Relaxed structures from a DFT study of gaseous CdCl; name: cadmium monochloride

They can include metastable forms and fragments. An ion may have rearranged or come apart. Learned potentials proposed many of the starting structures.

The neutral form of CdCl (1 Cd and 1 Cl atoms, doublet), relaxed in ωB97X-D3(BJ):
2
pbc="F F F"
Cd -0.019 -0.411 -1.101
Cl 0.019 0.411 1.101

The cation of CdCl (1 Cd and 1 Cl atoms, charge +1, singlet), relaxed in ωB97X-D3(BJ):
2
pbc="F F F"
Cd -0.005 -0.407 -1.04
Cl 0.005 0.407 1.04

The anion of CdCl (1 Cd and 1 Cl atoms, charge -1, singlet), relaxed in ωB97X-D3(BJ):
2
pbc="F F F"
Cd -0.029 -0.445 -1.267
Cl 0.029 0.445 1.267
